Relaxed surfaces of Y2PdSn6 (Cmmm)

Miller indices refer to the conventional cell with roughly a = 4.4 Å, b = 23.0 Å, c = 4.5 Å. A slab's termination, or an adsorbate's site, needn't be the most stable one. Unless it was free, the lattice is the bulk crystal's, which may come from another functional.

A (010) slab (1 Pd, 6 Sn and 2 Y atoms), relaxed in r2SCAN with the first 4 atoms held:
9
Lattice="4.3757 0 0 0 4.4535 0 0 0 24.4392" pbc="T T F"
Sn 0 2.227 10.313
Y 2.188 0 10.982
Sn 0 0 13.433
Sn 2.188 2.227 13.388
Y 0 0 7.953
Sn 2.188 2.227 8.141
Pd 0 2.227 15.027
Sn 0 0 16.726
Sn 2.188 2.227 16.822

A (130) slab (3 Pd, 18 Sn and 6 Y atoms), relaxed in r2SCAN:
27
Lattice="4.4535 0 0 0 13.2812 0 0 0 25.7959" pbc="T T F"
Sn 2.227 7.834 7.747
Sn 2.227 3.712 8.116
Sn 0 13.103 8.249
Y 0 9.746 8.991
Pd 2.227 1.153 9.115
Y 0 5.906 9.211
Sn 0 2.634 9.825
Sn 2.227 11.855 10.087
Sn 2.227 8.032 10.604
Sn 2.227 5.207 11.392
Sn 2.227 1.461 11.812
Sn 0 10.789 12.074
Y 0 7.563 12.797
Pd 2.227 12.2 12.898
Y 0 3.556 12.999
Sn 0 0.329 13.722
Sn 2.227 9.658 13.984
Sn 2.227 5.911 14.404
Sn 2.227 3.087 15.192
Sn 2.227 12.545 15.709
Sn 0 8.485 15.971
Y 0 5.213 16.585
Pd 2.227 9.966 16.681
Y 0 1.373 16.804
Sn 0 11.297 17.546
Sn 2.227 7.407 17.68
Sn 2.227 3.284 18.049

A (151) slab (4 Pd, 24 Sn and 8 Y atoms), relaxed in r2SCAN:
36
Lattice="6.2434 0 0 1.4234 13.9355 0 0 0 23.7903" pbc="T T F"
Sn 1.401 5.644 7.613
Sn 4.546 5.713 7.67
Sn 1.434 11.677 7.809
Y 2.858 8.623 7.919
Sn 5.993 9.339 8.022
Pd 2.997 3.454 8.113
Sn 1.415 1.276 8.334
Sn 4.671 1.318 8.319
Y 4.504 12.255 8.367
Sn 4.59 4.003 10.215
Sn 1.453 4.08 10.241
Y 6.144 6.97 10.314
Sn 4.525 9.973 10.566
Pd 6.183 1.803 10.695
Sn 3.023 7.405 10.698
Sn 6.09 13.46 10.832
Y 1.382 10.54 10.873
Sn 2.895 13.465 10.901
Sn 1.595 2.218 12.89
Y 3.108 5.143 12.917
Sn 4.644 2.223 12.959
Sn 1.467 8.278 13.093
Pd 4.55 13.88 13.095
Sn 6.208 5.711 13.224
Y 4.59 8.713 13.476
Sn 3.037 11.604 13.549
Sn 6.143 11.68 13.575
Y 6.229 3.429 15.423
Sn 4.639 0.43 15.471
Sn 1.652 0.472 15.457
Pd 1.493 12.229 15.677
Sn 4.741 6.345 15.768
Y 1.632 7.06 15.872
Sn 3.056 4.006 15.981
Sn 6.188 9.97 16.121
Sn 3.089 10.039 16.177

A (131) slab (8 Pd, 48 Sn and 16 Y atoms), relaxed in r2SCAN:
72
Lattice="6.2434 0 0 2.9567 24.9182 0 0 0 26.8699" pbc="T T F"
Pd 6.215 0.877 7.997
Sn 4.616 23.822 8.413
Sn 7.537 23.799 8.459
Sn 6.223 11.609 8.595
Sn 3.004 11.66 8.62
Sn 6.159 20.363 8.601
Sn 1.549 8.062 8.711
Y 4.618 8.728 9.132
Y 2.965 21.01 9.057
Sn 6.117 5.796 9.326
Sn 4.463 18.116 9.262
Y 2.981 5.102 9.377
Y 7.576 17.39 9.371
Sn 1.61 2.122 9.633
Sn 4.603 2.165 9.639
Sn 6.121 14.437 9.658
Sn 3.011 14.487 9.708
Pd 6.059 24.875 10.617
Pd 7.693 12.418 10.859
Sn 4.528 22.706 11.249
Sn 7.631 22.747 11.305
Sn 3.047 10.319 11.422
Sn 6.171 10.265 11.4
Sn 4.648 6.867 11.713
Sn 3.005 19.242 11.657
Y 6.097 19.882 11.828
Y 6.242 3.856 11.995
Y 1.5 7.469 11.952
Y 4.596 16.292 12.021
Sn 3.123 4.407 12.349
Sn 7.716 16.817 12.379
Sn 4.731 0.991 12.526
Sn 1.54 1.046 12.556
Sn 3.088 13.485 12.692
Sn 6.122 13.555 12.701
Pd 3.011 23.732 13.36
Pd 4.655 11.299 13.51
Sn 4.579 21.546 14.178
Sn 7.788 21.476 14.169
Sn 3.17 9.067 14.314
Sn 6.223 9.122 14.344
Sn 1.587 5.706 14.521
Sn 6.195 18.214 14.491
Y 3.071 18.739 14.849
Y 3.21 2.644 14.918
Y 4.712 6.258 14.874
Y 7.813 15.149 15.042
Sn 6.306 3.246 15.157
Sn 4.661 15.79 15.213
Sn 4.619 24.713 15.448
Sn 7.74 24.766 15.469
Sn 3.139 12.326 15.62
Sn 6.279 12.284 15.564
Pd 6.218 22.613 16.011
Pd 1.608 10.157 16.253
Sn 6.35 7.949 17.231
Sn 3.1 7.991 17.237
Sn 4.655 20.545 17.162
Sn 7.789 20.595 17.212
Sn 4.837 4.317 17.544
Y 1.729 5.012 17.493
Y 6.335 17.641 17.499
Sn 3.204 16.915 17.608
Y 6.335 1.386 17.738
Y 4.702 14.022 17.813
Sn 3.161 2.051 18.159
Sn 7.751 14.669 18.269
Sn 4.663 23.371 18.25
Sn 7.688 23.423 18.275
Sn 6.373 11.232 18.411
Sn 3.05 11.209 18.457
Pd 4.738 9.237 18.873

A (110) slab (3 Pd, 18 Sn and 6 Y atoms), relaxed in r2SCAN with the first 9 atoms held:
27
Lattice="4.4535 0 0 0 11.7514 0 0 0 27.6167" pbc="T T F"
Sn 0 9.718 11.949
Pd 2.227 11.344 12.257
Sn 0 1.219 12.566
Sn 2.227 4.285 13.147
Y 0 6.901 13.642
Sn 2.227 9.266 14.09
Sn 2.227 0.856 14.724
Y 0 3.221 15.172
Sn 2.227 5.837 15.668
Sn 0 10.54 7.698
Pd 2.227 0.321 8.179
Sn 0 1.848 8.198
Sn 2.227 5.394 8.795
Y 0 7.636 9.313
Sn 2.227 9.954 9.796
Sn 2.227 1.762 10.411
Y 0 4.073 10.801
Sn 2.227 6.616 11.394
Sn 0 8.845 16.373
Pd 2.227 10.525 16.494
Sn 0 0.349 16.974
Sn 2.227 3.489 17.388
Y 0 6.067 18.029
Sn 2.227 8.655 18.559
Sn 2.227 11.583 19.112
Y 0 2.396 19.373
Sn 2.227 4.589 20.011

A (041) slab (3 Pd, 18 Sn and 6 Y atoms), relaxed in r2SCAN:
27
Lattice="4.3757 0 0 -2.1879 14.5823 0 0 0 24.4297" pbc="T T F"
Sn 2.188 14.465 7.723
Sn -0.001 6.514 7.93
Sn 0 10.601 7.91
Y 0 3.229 8.246
Pd -0.001 13.187 8.765
Sn 2.187 5.188 9.333
Sn 2.187 1.26 9.396
Y 2.188 8.52 9.403
Sn 2.187 11.733 9.632
Sn 0 2.696 11.287
Y 0 6.003 11.48
Sn 0.001 9.423 11.548
Sn 0 13.22 11.496
Pd 2.188 1.36 12.215
Sn 2.188 4.083 12.934
Sn 2.187 7.88 12.882
Y 2.188 11.299 12.949
Sn 0 0.025 13.143
Sn 0.001 5.57 14.797
Sn 2.189 1.46 15.034
Y 0 8.783 15.026
Sn 0.001 12.115 15.097
Pd 2.188 4.115 15.665
Y 2.188 14.074 16.183
Sn 2.188 6.702 16.52
Sn 2.189 10.789 16.5
Sn 0 2.837 16.707

A (150) slab (4 Pd, 24 Sn and 8 Y atoms), relaxed in r2SCAN:
36
Lattice="4.4535 0 0 0 15.9053 0 0 0 27.3025" pbc="T T F"
Sn 0 0.372 7.829
Y 0 12.887 7.99
Sn 2.227 4.193 8.588
Sn 2.227 10.915 8.633
Sn 2.227 8.062 8.935
Pd 2.227 1.488 8.995
Sn 2.227 14.698 9.338
Sn 0 2.763 10.003
Y 0 6.063 10.121
Y 0 9.925 10.66
Sn 0 13.245 11.061
Sn 2.227 1.219 11.721
Sn 2.227 7.897 11.877
Sn 2.227 4.927 12.092
Pd 2.227 14.398 12.151
Sn 2.227 11.588 12.383
Sn 0 15.622 13.281
Y 0 2.993 13.353
Y 0 6.893 13.949
Sn 0 10.17 14.022
Sn 2.227 14.203 14.92
Sn 2.227 4.959 15.211
Pd 2.227 11.393 15.152
Sn 2.227 1.989 15.426
Sn 2.227 8.667 15.582
Sn 0 12.547 16.242
Y 0 15.867 16.643
Y 0 3.823 17.181
Sn 0 7.123 17.299
Sn 2.227 11.094 17.965
Pd 2.227 8.398 18.307
Sn 2.227 1.824 18.368
Sn 2.227 5.693 18.715
Sn 2.227 14.877 18.67
Y 0 12.904 19.313
Sn 0 9.515 19.473
